Relaxed structures: Hf2SeSF4

In Hf2SeSF4, every F atom was replaced by H or Cl. Each began in the structure of Hf2SeSF4, and the atoms and the lattice relaxed within its symmetry.

Hf2SeSF4 (P4/mmm), relaxed in PBE (GPAW):
{"group": "P4/mmm", "cell": {"a": 4.178, "c": 19.919}, "sites": [["F", "2e", 0, 0.5, 0.5], ["F", "2f", 0, 0.5, 0], ["F", "4i", 0, 0.5, 0.2563], ["Hf", "1c", 0.5, 0.5, 0], ["Hf", "1d", 0.5, 0.5, 0.5], ["Hf", "2h", 0.5, 0.5, 0.2563], ["S", "2h", 0.5, 0.5, 0.378], ["Se", "2h", 0.5, 0.5, 0.128]]}
